Relaxed structures: P42/nmc ZrO2(001) on R-3m NaHF2(01-12)

6 cells of ZrO2(001) on 5 of NaHF2(01-12), with [120] along [4-3-11]; the film is strained by +4.4% and +3.0% in the plane and −1.2% along its normal. The learned potential PET-MAD placed the film on the substrate, for up to three pairs of terminations. DFT then relaxed up to 6 Å on each side of the interface, with the rest of the substrate held and the rest of the film rigid, and the same atoms of each slab alone.

The interface (70 F, 35 H, 35 Na, 84 O and 42 Zr atoms), relaxed in r2SCAN+rVV10:
266
Lattice="-6.7182 4.9676 0 -3.3591 -9.9352 0 0 0 50.4" pbc="T T F"
F -5.04 -8.352 7.058
F -8.399 -3.385 7.058
F -5.04 -3.385 7.058
F -1.681 -3.385 7.058
F -5.04 1.583 7.058
H -8.399 -4.41 7.415
H -5.04 -4.41 7.415
H -1.681 -4.41 7.415
H -5.04 0.558 7.415
H -1.681 0.558 7.415
Na -6.72 -6.979 7.496
Na -3.361 -6.979 7.496
Na -6.72 -2.011 7.496
Na -3.361 -2.011 7.496
Na -6.72 2.957 7.496
F -8.398 -5.52 7.83
F -5.039 -5.52 7.83
F -8.398 -0.552 7.83
F -5.039 -0.552 7.83
F -1.68 -0.552 7.83
F -6.719 -7.155 9.741
F -3.36 -7.155 9.741
F -6.719 -2.187 9.741
F -3.36 -2.187 9.741
F -6.719 2.78 9.741
Na -8.4 -5.705 10.136
Na -5.041 -5.705 10.136
Na -8.4 -0.738 10.136
Na -5.041 -0.738 10.136
Na -1.682 -0.738 10.136
H -3.36 -8.194 10.181
H -6.719 -3.226 10.181
H -3.36 -3.226 10.181
H -6.719 1.742 10.181
H -3.36 1.742 10.181
F -3.361 -9.241 10.611
F -6.72 -4.273 10.611
F -3.361 -4.273 10.611
F -6.72 0.694 10.611
F -3.361 0.694 10.611
F -8.398 -5.981 12.42
F -5.039 -5.981 12.42
F -8.398 -1.013 12.42
F -5.039 -1.013 12.42
F -1.68 -1.013 12.42
Na -3.359 -9.51 12.863
H -5.039 -7.027 12.863
Na -6.718 -4.543 12.863
Na -3.359 -4.543 12.863
H -8.398 -2.059 12.863
H -5.039 -2.059 12.863
H -1.68 -2.059 12.863
Na -6.718 0.425 12.863
Na -3.359 0.425 12.863
H -5.039 2.908 12.863
F -5.039 -8.072 13.307
F -8.398 -3.105 13.307
F -5.039 -3.105 13.307
F -1.68 -3.105 13.307
F -5.039 1.863 13.307
F -3.359 -9.813 15.098
F -6.718 -4.845 15.098
F -3.359 -4.845 15.098
F -6.718 0.122 15.098
F -3.359 0.122 15.098
Na -5.039 -8.375 15.542
H -6.718 -5.891 15.542
H -3.359 -5.891 15.542
Na -8.398 -3.407 15.542
Na -5.039 -3.407 15.542
Na -1.68 -3.407 15.542
H -6.718 -0.923 15.542
H -3.359 -0.923 15.542
Na -5.039 1.56 15.542
H -6.718 4.044 15.542
F -6.718 -6.937 15.985
F -3.359 -6.937 15.985
F -6.718 -1.969 15.985
F -3.359 -1.969 15.985
F -6.718 2.998 15.985
F -5.039 -8.677 17.776
F -8.398 -3.709 17.776
F -5.039 -3.709 17.776
F -1.68 -3.709 17.776
F -5.039 1.258 17.776
Na -6.718 -7.239 18.22
Na -3.359 -7.239 18.22
H -8.398 -4.755 18.22
H -5.039 -4.755 18.22
H -1.68 -4.755 18.22
Na -6.718 -2.271 18.22
Na -3.359 -2.271 18.22
H -5.039 0.212 18.22
H -1.68 0.212 18.22
Na -6.718 2.696 18.22
F -8.398 -5.801 18.663
F -5.039 -5.801 18.663
F -8.398 -0.834 18.663
F -5.039 -0.833 18.663
F -1.68 -0.834 18.663
F -3.414 -2.503 20.428
F -3.379 -7.628 20.493
F -6.708 -2.483 20.467
F -6.676 2.437 20.492
F -3.359 2.431 20.488
H -3.397 -3.531 20.848
H -6.634 -3.534 20.903
Na -8.464 -1.139 20.876
Na -1.663 -1.125 20.945
Na -5.058 -1.001 20.904
H -6.754 1.399 20.95
H -3.33 1.409 20.936
Na -4.999 -6.119 20.975
Na -8.373 -5.992 20.988
H -3.411 -8.615 21.105
F -6.579 -4.562 21.349
F -3.374 -4.59 21.305
F -6.852 0.342 21.358
F -3.297 0.347 21.397
F -3.429 -9.579 21.676
F -2 -2.18 22.957
F -8.54 -1.285 23.112
F -8.08 -6.074 23.188
F -5.036 -1.342 23.152
F -4.819 -6.269 23.271
F -5.41 1.693 23.372
H -5.08 2.725 23.38
Na -2.993 -4.243 23.475
Na -6.436 -4.609 23.632
Na -6.777 0.016 23.647
Na -3.608 0.396 23.63
H -8.332 -2.199 23.661
H -4.897 -2.186 23.783
H -1.849 -1.64 23.797
H -5.245 -6.948 23.914
Na -9.735 -4.799 24.086
F -8.118 -3.198 24.302
F -4.749 -3.221 24.422
F -5.932 -7.85 24.587
F -1.583 -0.79 24.802
O -2.368 -3.475 25.613
O -7.106 -1.148 25.625
O -3.625 -8.145 25.743
O -5.854 3.44 25.749
O -5.872 -5.129 25.76
O -3.943 0.138 25.821
Zr -0.96 -2.407 26.546
Zr -8.656 -2.209 26.464
Zr -2.025 1.096 26.475
Zr -4.286 -4.169 26.554
Zr -7.607 -5.851 26.7
Zr -5.494 -0.554 26.755
O -3.1 -5.679 27.331
O -7.997 -3.912 27.364
O -4.818 -2.418 27.43
O -6.475 1.154 27.447
O -6.533 -7.421 27.479
O -1.527 -0.681 27.498
O -4.232 -8.24 28.29
O -5.647 -4.847 28.324
O -2.329 -3.167 28.257
O -7.464 -1.531 28.264
O -5.602 3.602 28.377
O -4.35 -0.001 28.482
Zr -5.138 -6.682 29.192
Zr -1.776 -4.986 29.165
Zr -6.766 -3.349 29.166
Zr -3.414 -1.717 29.187
Zr -0.121 0.006 29.222
Zr -5.17 1.693 29.23
O -6.898 -7.191 30.132
O -3.534 -5.597 30.069
O -8.581 -3.894 30.075
O -5.217 -2.266 30.105
O -1.907 -0.591 30.136
O -6.943 1.09 30.108
O -4.535 -7.795 30.94
O -6.245 -4.45 30.944
O -2.874 -2.83 30.931
O -7.917 -1.127 30.935
O -4.601 0.601 30.989
O -6.254 3.828 30.953
Zr -3.02 -6.663 31.885
Zr -8.059 -5.007 31.885
Zr -4.7 -3.351 31.885
Zr -1.341 -1.695 31.885
Zr -6.379 -0.039 31.885
Zr -3.02 1.617 31.885
O -7.215 -6.662 32.885
O -3.856 -5.006 32.885
O -8.895 -3.35 32.885
O -5.536 -1.694 32.885
O -2.177 -0.038 32.885
O -7.215 1.618 32.885
O -4.696 -7.492 33.46
O -6.375 -4.18 33.46
O -3.016 -2.524 33.46
O -8.055 -0.868 33.46
O -4.696 0.787 33.46
O -6.375 4.099 33.46
Zr -3.86 -9.148 34.461
Zr -5.539 -5.836 34.461
Zr -2.18 -4.18 34.461
Zr -7.219 -2.524 34.461
Zr -3.859 -0.868 34.461
Zr -5.539 2.443 34.461
O -7.218 -6.664 35.452
O -3.859 -5.008 35.452
O -8.898 -3.352 35.452
O -5.538 -1.696 35.452
O -2.179 -0.04 35.452
O -7.218 1.615 35.452
O -4.699 -7.493 36.033
O -6.378 -4.182 36.033
O -3.019 -2.526 36.033
O -8.058 -0.87 36.033
O -4.699 0.786 36.033
O -6.378 4.098 36.033
Zr -3.02 -6.663 37.024
Zr -8.059 -5.007 37.024
Zr -4.7 -3.351 37.024
Zr -1.341 -1.695 37.024
Zr -6.379 -0.039 37.024
Zr -3.02 1.617 37.024
O -7.527 -6.819 37.946
O -4.167 -5.163 37.946
O -9.206 -3.507 37.946
O -5.847 -1.851 37.946
O -2.488 -0.195 37.946
O -7.527 1.461 37.946
O -5.356 -7.816 38.868
O -7.036 -4.504 38.868
O -3.677 -2.848 38.868
O -8.715 -1.192 38.868
O -5.356 0.464 38.868
O -7.036 3.775 38.868
Zr -6.455 -6.255 39.754
Zr -3.095 -4.599 39.754
Zr -8.134 -2.943 39.754
Zr -4.775 -1.288 39.754
Zr -1.416 0.368 39.754
Zr -6.455 2.024 39.754
O -4.623 -5.654 40.577
O -9.662 -3.999 40.577
O -6.303 -2.343 40.577
O -2.944 -0.687 40.577
O -7.983 0.969 40.577
O -4.623 2.625 40.577
O -6.91 -5.275 41.675
O -3.55 -3.619 41.675
O -8.589 -1.963 41.675
O -5.23 -0.307 41.675
O -1.871 1.348 41.675
O -6.91 3.004 41.675
Zr -3.424 -8.014 42.467
Zr -5.103 -4.702 42.467
Zr -1.744 -3.046 42.467
Zr -6.783 -1.39 42.467
Zr -3.424 0.266 42.467
Zr -5.103 3.577 42.467
O -4.293 -6.285 43.311
O -9.332 -4.629 43.311
O -5.973 -2.973 43.311
O -2.614 -1.317 43.311
O -7.652 0.339 43.311
O -4.293 1.994 43.311

The strained slab of P42/nmc ZrO2(001) alone (84 O and 42 Zr atoms), relaxed in r2SCAN+rVV10:
126
Lattice="-6.7182 4.9676 0 -3.3591 -9.9352 0 0 0 30.72" pbc="T T F"
O -3.418 -7.737 6.528
O -8.456 -6.081 6.528
O -5.097 -4.425 6.527
O -1.738 -2.769 6.528
O -6.777 -1.114 6.527
O -3.418 0.542 6.527
Zr -5.028 -8.523 7.348
Zr -6.706 -5.211 7.347
Zr -3.348 -3.555 7.347
Zr -8.386 -1.899 7.347
Zr -5.027 -0.244 7.346
Zr -6.707 3.068 7.348
O -6.135 -6.998 8.155
O -2.775 -5.342 8.154
O -7.814 -3.687 8.154
O -4.455 -2.031 8.154
O -1.095 -0.374 8.154
O -6.134 1.281 8.154
O -4.106 -8.041 9.248
O -5.784 -4.728 9.247
O -2.425 -3.073 9.248
O -7.464 -1.418 9.247
O -4.103 0.239 9.246
O -5.785 3.549 9.248
Zr -5.196 -6.545 10.093
Zr -1.837 -4.89 10.092
Zr -6.875 -3.234 10.092
Zr -3.517 -1.578 10.092
Zr -0.157 0.078 10.093
Zr -5.195 1.733 10.092
O -6.961 -7.143 10.966
O -3.601 -5.488 10.966
O -8.64 -3.832 10.966
O -5.281 -2.176 10.966
O -1.922 -0.52 10.966
O -6.96 1.135 10.966
O -4.62 -7.678 11.858
O -6.299 -4.367 11.857
O -2.94 -2.711 11.858
O -7.979 -1.055 11.858
O -4.619 0.6 11.857
O -6.3 3.914 11.858
Zr -3.084 -6.568 12.781
Zr -8.123 -4.912 12.781
Zr -4.764 -3.257 12.781
Zr -1.405 -1.601 12.781
Zr -6.443 0.055 12.781
Zr -3.084 1.711 12.781
O -7.279 -6.567 13.781
O -3.92 -4.911 13.781
O -8.959 -3.255 13.781
O -5.6 -1.6 13.781
O -2.241 0.056 13.781
O -7.279 1.712 13.781
O -4.76 -7.397 14.357
O -6.439 -4.086 14.357
O -3.08 -2.43 14.357
O -8.119 -0.774 14.357
O -4.76 0.882 14.357
O -6.439 4.194 14.357
Zr -3.924 -9.053 15.357
Zr -5.603 -5.742 15.357
Zr -2.244 -4.086 15.357
Zr -7.283 -2.43 15.357
Zr -3.924 -0.774 15.357
Zr -5.603 2.538 15.357
O -7.282 -6.569 16.348
O -3.923 -4.914 16.348
O -8.962 -3.258 16.348
O -5.603 -1.602 16.348
O -2.243 0.054 16.348
O -7.282 1.71 16.348
O -4.763 -7.399 16.929
O -6.442 -4.087 16.929
O -3.083 -2.431 16.929
O -8.122 -0.775 16.929
O -4.763 0.88 16.929
O -6.442 4.192 16.929
Zr -3.084 -6.568 17.92
Zr -8.123 -4.912 17.92
Zr -4.764 -3.257 17.92
Zr -1.405 -1.601 17.92
Zr -6.443 0.055 17.92
Zr -3.084 1.711 17.92
O -7.591 -6.724 18.841
O -4.231 -5.068 18.841
O -9.27 -3.413 18.841
O -5.911 -1.757 18.841
O -2.552 -0.101 18.841
O -7.591 1.555 18.841
O -5.42 -7.721 19.764
O -2.061 -6.065 19.764
O -7.1 -4.41 19.764
O -3.741 -2.754 19.764
O -0.382 -1.098 19.764
O -5.42 0.558 19.764
Zr -6.519 -6.161 20.65
Zr -3.16 -4.505 20.65
Zr -8.198 -2.849 20.65
Zr -4.839 -1.193 20.65
Zr -1.48 0.463 20.65
Zr -6.519 2.119 20.65
O -3.008 -8.872 21.473
O -4.688 -5.56 21.473
O -1.329 -3.904 21.473
O -6.367 -2.248 21.473
O -3.008 -0.592 21.473
O -4.688 2.719 21.473
O -5.294 -8.492 22.572
O -6.974 -5.18 22.572
O -3.615 -3.525 22.572
O -8.653 -1.869 22.572
O -5.294 -0.213 22.572
O -6.974 3.099 22.572
Zr -3.488 -7.919 23.363
Zr -5.167 -4.607 23.363
Zr -1.808 -2.952 23.363
Zr -6.847 -1.296 23.363
Zr -3.488 0.36 23.363
Zr -5.167 3.672 23.363
O -4.357 -6.19 24.207
O -9.396 -4.534 24.207
O -6.037 -2.879 24.207
O -2.678 -1.223 24.207
O -7.717 0.433 24.207
O -4.357 2.089 24.207
